Relaxed structures from a DFT study of the coincidence interface of Al-terminated θ-CuAl2(001) with two sheets of graphene

They can include metastable forms and reference structures, such as a clean host or a free molecule. Learned potentials proposed many of the starting structures, and made any amorphous part.

A slab (Al60C80Cu30), relaxed in r2SCAN+rVV10 with the first 58 atoms held:
170
Lattice="5.9905 5.9905 0 -11.981 5.9905 0 0 0 29.2499" pbc="T T F"
C -3.055 2.309 9.841
C 0.729 2.502 9.847
C -0.66 2.914 9.826
C -5.859 3.106 9.833
C -1.061 4.307 9.824
C -2.451 4.716 9.842
C -7.655 4.902 9.833
C -9.041 5.315 9.844
C -0.06 5.302 9.846
C -5.254 5.507 9.836
C 3.722 5.499 9.847
C 2.335 5.91 9.831
C -2.864 6.102 9.838
C -4.254 6.506 9.824
C -9.45 6.704 9.826
C -10.842 7.105 9.831
C 1.934 7.302 9.826
C -8.452 7.706 9.841
C 0.545 7.71 9.844
C -4.659 7.897 9.838
C -6.044 8.309 9.842
C -2.257 8.504 9.848
C -1.26 9.501 9.824
C -6.454 9.7 9.824
C -7.846 10.1 9.826
C -5.459 10.701 9.846
C -1.664 1.918 9.85
C 1.737 3.51 9.903
C -3.456 3.708 9.891
C -4.858 4.113 9.869
C 1.332 4.911 9.859
C -6.648 5.902 9.869
C -11.84 6.102 9.859
C 4.73 6.507 9.903
C -0.46 6.701 9.904
C -1.862 7.109 9.888
C -7.053 7.305 9.891
C -3.652 8.898 9.888
C -8.843 9.097 9.85
C -4.059 10.301 9.904
Cu -3.961 3.789 12.139
Cu -6.971 6.799 12.139
Cu -0.973 6.787 12.137
Cu -3.974 9.788 12.137
Cu -1.098 0.675 12.151
Cu 1.895 3.673 12.151
Al -3.086 1.701 13.396
Al -0.11 2.755 13.4
Al -7.935 4.728 13.39
Al -1.942 4.727 13.394
Al 3.975 4.66 13.4
Al -10.982 5.792 13.393
Al -4.933 5.828 13.389
Al 1.022 5.769 13.393
Al -9.06 7.675 13.396
Al -3.03 7.73 13.384
Al -6.034 8.819 13.394
Al -0.043 8.816 13.39
C 1.103 1.157 6.51
C -0.289 1.562 6.511
C 2.107 2.161 6.511
C -3.09 2.356 6.51
C -4.483 2.76 6.51
C -0.694 2.955 6.51
C -2.086 3.359 6.51
C 1.702 3.554 6.512
C 0.31 3.958 6.511
C -4.887 4.153 6.511
C 4.099 4.152 6.51
C -6.28 4.557 6.511
C 2.706 4.557 6.511
C -2.491 4.752 6.51
C -3.884 5.156 6.51
C 5.102 5.156 6.511
C -9.081 5.351 6.51
C -0.095 5.351 6.511
C -10.473 5.755 6.51
C -1.487 5.755 6.512
C -6.684 5.95 6.511
C 2.301 5.95 6.51
C -8.077 6.354 6.51
C 0.909 6.354 6.51
C -4.288 6.549 6.51
C 4.698 6.549 6.512
C -5.681 6.953 6.511
C 3.305 6.953 6.511
C -1.892 7.148 6.513
C -3.285 7.552 6.512
C -8.481 7.747 6.51
C 0.504 7.747 6.51
C -0.888 8.151 6.511
C -6.085 8.346 6.51
C -7.478 8.75 6.509
C -3.689 8.945 6.513
C -5.082 9.35 6.512
C -1.293 9.544 6.51
C -2.685 9.949 6.511
C -5.486 10.742 6.511
Cu -1.041 0.731 14.524
Cu 1.951 3.73 14.525
Cu -3.998 3.766 14.512
Cu -6.994 6.763 14.511
Cu -1.005 6.764 14.516
Cu -3.997 9.755 14.517
Al 1.013 1.691 15.729
Al -1.969 2.795 15.72
Al -6.047 4.716 15.71
Al -0.077 4.704 15.729
Al -9.043 5.805 15.722
Al -3.052 5.808 15.722
Al 2.911 5.786 15.729
Al -4.953 7.707 15.722
Al 1.033 7.708 15.722
Al -7.964 8.791 15.72
Al -1.955 8.804 15.729
Al -6.059 10.686 15.73
Cu -1.027 0.75 16.926
Cu 1.969 3.744 16.925
Cu -4.008 3.76 16.917
Cu -7.002 6.754 16.917
Cu -1.011 6.755 16.923
Cu -4.006 9.75 16.923
Al -3.048 1.725 18.106
Al -0.058 2.782 18.107
Al -7.971 4.725 18.103
Al -1.98 4.726 18.104
Al 4.002 4.714 18.108
Al -10.972 5.781 18.109
Al -4.975 5.787 18.101
Al 1.01 5.781 18.108
Al -9.036 7.713 18.106
Al -3.041 7.72 18.107
Al -6.036 8.78 18.103
Al -0.047 8.782 18.103
Cu -1.018 0.755 19.321
Cu -4.01 3.756 19.313
Cu 1.973 3.753 19.319
Cu -7.005 6.752 19.313
Cu -1.016 6.753 19.321
Cu -4.01 9.746 19.321
Al 1.03 1.705 20.489
Al -1.966 2.803 20.485
Al -6.057 4.705 20.479
Al -0.069 4.707 20.491
Al -9.052 5.806 20.485
Al -3.064 5.803 20.487
Al 2.926 5.804 20.488
Al -4.959 7.695 20.487
Al 1.032 7.698 20.487
Al -7.959 8.797 20.482
Al -1.967 8.795 20.495
Al -6.055 10.694 20.493
Cu -1.013 0.758 21.774
Cu -4.012 3.753 21.765
Cu 1.976 3.757 21.771
Cu -7.007 6.751 21.763
Cu -1.018 6.751 21.776
Cu -4.012 9.744 21.777
Al -3.082 1.689 22.737
Al -0.098 2.835 22.729
Al -7.926 4.68 22.728
Al -1.941 4.675 22.729
Al 4.048 4.675 22.73
Al -10.911 5.837 22.73
Al -4.947 5.812 22.737
Al 1.061 5.834 22.733
Al -9.067 7.686 22.737
Al -3.102 7.66 22.731
Al -6.09 8.825 22.725
Al -0.094 8.829 22.727

A slab (Al60C80Cu30), relaxed in r2SCAN+rVV10 with the first 58 atoms held:
170
Lattice="5.9905 5.9905 0 -11.981 5.9905 0 0 0 31.4617" pbc="T T F"
C -1.664 1.918 14.306
C -3.055 2.309 14.297
C 0.729 2.502 14.302
C -0.66 2.914 14.281
C -5.859 3.106 14.288
C -3.456 3.708 14.346
C -4.858 4.113 14.325
C -1.061 4.307 14.279
C -2.451 4.716 14.297
C -7.655 4.902 14.288
C 1.332 4.911 14.314
C -9.041 5.315 14.3
C -0.06 5.302 14.301
C -5.254 5.507 14.291
C 3.722 5.499 14.302
C -6.648 5.902 14.325
C 2.335 5.91 14.287
C -11.84 6.102 14.314
C -2.864 6.102 14.294
C -4.254 6.506 14.28
C -9.45 6.704 14.282
C -10.842 7.105 14.287
C -1.862 7.109 14.343
C -7.053 7.305 14.346
C 1.934 7.302 14.282
C -8.452 7.706 14.297
C 0.545 7.71 14.3
C -4.659 7.897 14.294
C -6.044 8.309 14.297
C -2.257 8.504 14.303
C -3.652 8.898 14.343
C -8.843 9.097 14.306
C -1.26 9.501 14.279
C -6.454 9.7 14.279
C -7.846 10.1 14.281
C -5.459 10.701 14.301
C 1.737 3.51 14.358
C 4.73 6.507 14.358
C -0.46 6.701 14.36
C -4.059 10.301 14.36
Cu -1.098 0.675 16.606
Cu 1.895 3.673 16.606
Cu -3.961 3.789 16.594
Cu -6.971 6.799 16.594
Cu -0.973 6.787 16.592
Cu -3.974 9.788 16.592
Al -7.935 4.728 17.845
Al -1.942 4.727 17.849
Al -10.982 5.792 17.848
Al -4.933 5.828 17.844
Al 1.022 5.769 17.848
Al -3.03 7.73 17.84
Al -6.034 8.819 17.849
Al -0.043 8.816 17.845
Al -3.086 1.701 17.852
Al -0.11 2.755 17.856
Al 3.975 4.66 17.856
Al -9.06 7.675 17.852
Al 1.66 3.533 7.293
Al -1.785 6.983 7.322
Cu 1.202 1.203 7.35
Al -0.754 2.584 7.391
Cu -5 4.21 7.425
Al -2.599 4.385 7.395
Al -9.535 5.15 7.376
Cu -0.067 5.28 7.378
Al 5.465 5.708 7.36
Al 2.608 5.943 7.419
Cu -6.757 5.974 7.417
Al -4.387 6.492 7.363
Al -8.435 7.631 7.36
Al 0.823 7.802 7.415
Al -5.945 8.734 7.381
Cu -3.515 8.715 7.368
Al -1.294 9.594 7.382
Cu -7.992 9.97 7.362
C -0.313 1.437 10.965
C -3.114 2.231 10.955
C -4.506 2.636 10.955
C -0.717 2.83 10.957
C -2.111 3.234 10.953
C 1.679 3.429 10.967
C 0.286 3.834 10.961
C -4.911 4.029 10.959
C -6.304 4.433 10.96
C 2.682 4.431 10.966
C -2.515 4.628 10.956
C -3.909 5.032 10.96
C -9.104 5.227 10.961
C -0.119 5.227 10.961
C -10.497 5.631 10.964
C -1.511 5.631 10.961
C -6.708 5.826 10.961
C 2.278 5.825 10.958
C -8.101 6.23 10.96
C 0.884 6.229 10.959
C -4.312 6.425 10.961
C 4.674 6.425 10.965
C -5.705 6.829 10.961
C 3.281 6.829 10.957
C -10.901 7.024 10.966
C -1.916 7.024 10.967
C -3.309 7.428 10.966
C -8.505 7.623 10.963
C 0.481 7.623 10.957
C -9.899 8.027 10.966
C -0.913 8.027 10.964
C -6.109 8.222 10.96
C -7.503 8.627 10.963
C -3.712 8.821 10.967
C -5.106 9.225 10.962
C -1.316 9.42 10.961
C -2.71 9.824 10.965
C -7.906 10.019 10.966
C -5.51 10.618 10.965
C -6.903 11.022 10.965
Cu -1.041 0.732 18.977
Cu 1.952 3.73 18.978
Cu -3.998 3.766 18.965
Cu -6.995 6.762 18.963
Cu -1.006 6.763 18.967
Cu -3.998 9.755 18.968
Al 1.015 1.69 20.181
Al -1.97 2.796 20.164
Al -6.045 4.714 20.153
Al -0.075 4.7 20.174
Al -9.046 5.807 20.172
Al -3.055 5.809 20.174
Al 2.91 5.785 20.181
Al -4.952 7.706 20.172
Al 1.037 7.705 20.173
Al -7.966 8.792 20.163
Al -1.956 8.806 20.172
Al -6.059 10.684 20.173
Cu -1.028 0.748 21.387
Cu 1.969 3.742 21.389
Cu -4.007 3.759 21.38
Cu -7.002 6.753 21.375
Cu -1.011 6.754 21.381
Cu -4.007 9.75 21.381
Al -3.066 1.706 22.541
Al -0.078 2.8 22.546
Al -7.949 4.703 22.536
Al -1.96 4.704 22.541
Al 4.02 4.693 22.546
Al -10.955 5.802 22.54
Al -4.959 5.805 22.534
Al 1.028 5.8 22.542
Al -9.052 7.691 22.539
Al -3.06 7.697 22.537
Al -6.058 8.801 22.538
Al -0.066 8.801 22.539
Cu -1.018 0.755 23.839
Cu -4.011 3.755 23.831
Cu 1.975 3.751 23.839
Cu -7.006 6.75 23.828
Cu -1.017 6.751 23.834
Cu -4.01 9.744 23.83
Al 1.064 1.669 24.779
Al -1.938 2.831 24.784
Al -6.085 4.68 24.778
Al -0.102 4.675 24.784
Al -9.078 5.825 24.78
Al -3.095 5.835 24.777
Al 2.893 5.831 24.781
Al -4.933 7.671 24.779
Al 1.058 7.67 24.78
Al -7.926 8.819 24.781
Al -1.933 8.827 24.779
Al -6.087 10.66 24.781
